Relaxed crystal structures

LiSr2CuAs2 (P-6m2), relaxed in r2SCAN+rVV10:
{"group": "P-6m2", "cell": {"a": 4.332, "c": 8.334}, "sites": [["Sr", "2g", 0, 0, 0.2504], ["Li", "1e", "2/3", "1/3", 0], ["As", "1c", "1/3", "2/3", 0], ["Cu", "1d", "1/3", "2/3", 0.5], ["As", "1f", "2/3", "1/3", 0.5]]}

Sr2Mg2CuAs3 (P63/mmc), relaxed in r2SCAN+rVV10:
{"group": "P6_3/mmc", "cell": {"a": 4.332, "c": 23.264}, "sites": [["Sr", "4e", 0, 0, 0.1601], ["Cu", "2d", "1/3", "2/3", 0.75], ["As", "2c", "1/3", "2/3", 0.25], ["As", "4f", "1/3", "2/3", 0.9239], ["Mg", "4f", "1/3", "2/3", 0.0408]]}

LiSr2Zn2As3 (P63/mmc), relaxed in r2SCAN+rVV10:
{"group": "P6_3/mmc", "cell": {"a": 4.288, "c": 22.636}, "sites": [["Sr", "4e", 0, 0, 0.1575], ["Li", "2d", "1/3", "2/3", 0.75], ["As", "2c", "1/3", "2/3", 0.25], ["As", "4f", "1/3", "2/3", 0.9278], ["Zn", "4f", "1/3", "2/3", 0.0413]]}

Sr2BeAs2 (Pmmn), relaxed in r2SCAN+rVV10:
{"group": "Pmmn", "origin": 2, "cell": {"a": 4.114, "b": 8.099, "c": 7.565}, "sites": [["Sr", "4e", 0.25, 0.0144, 0.7712], ["Be", "2a", 0.25, 0.25, 0.3989], ["As", "2a", 0.25, 0.25, 0.1093], ["As", "2b", 0.25, 0.75, 0.4458]]}

Sr2BeAs2 (Ibam), relaxed in r2SCAN+rVV10:
{"group": "Ibam", "cell": {"a": 6.432, "b": 12.561, "c": 6.132}, "sites": [["Sr", "8j", 0.1965, 0.3608, 0], ["Be", "4a", 0, 0, 0.25], ["As", "8j", 0.196, 0.1061, 0]]}

LiSr2CuAs2 (Pmmn), relaxed in r2SCAN+rVV10:
{"group": "Pmmn", "origin": 2, "cell": {"a": 4.329, "b": 8.338, "c": 7.541}, "sites": [["Sr", "4e", 0.25, -0.0032, 0.7428], ["Cu", "2a", 0.25, 0.25, 0.4178], ["Li", "2b", 0.25, 0.75, 0.0798], ["As", "2a", 0.25, 0.25, 0.0893], ["As", "2b", 0.25, 0.75, 0.4194]]}

Li3Sr4CuAs4 (P63/mmc), relaxed in r2SCAN+rVV10:
{"group": "P6_3/mmc", "cell": {"a": 8.8, "c": 8.239}, "sites": [["Sr", "2a", 0, 0, 0], ["Sr", "6g", 0.5, 0, 0], ["Cu", "2c", "1/3", "2/3", 0.25], ["Li", "6h", 0.8318, 0.6636, 0.25], ["As", "6h", 0.1689, 0.3378, 0.25], ["As", "2d", "1/3", "2/3", 0.75]]}

Li2Sr3CuAs3 (Cmcm), relaxed in r2SCAN+rVV10:
{"group": "Cmcm", "cell": {"a": 13.159, "b": 7.591, "c": 8.271}, "sites": [["Sr", "4a", 0, 0, 0], ["Sr", "8e", 0.3382, 0, 0], ["Cu", "4c", 0, 0.6677, 0.25], ["Li", "8g", 0.3323, 0.6654, 0.25], ["As", "4c", 0, 0.3388, 0.25], ["As", "8g", 0.3366, 0.3299, 0.25]]}
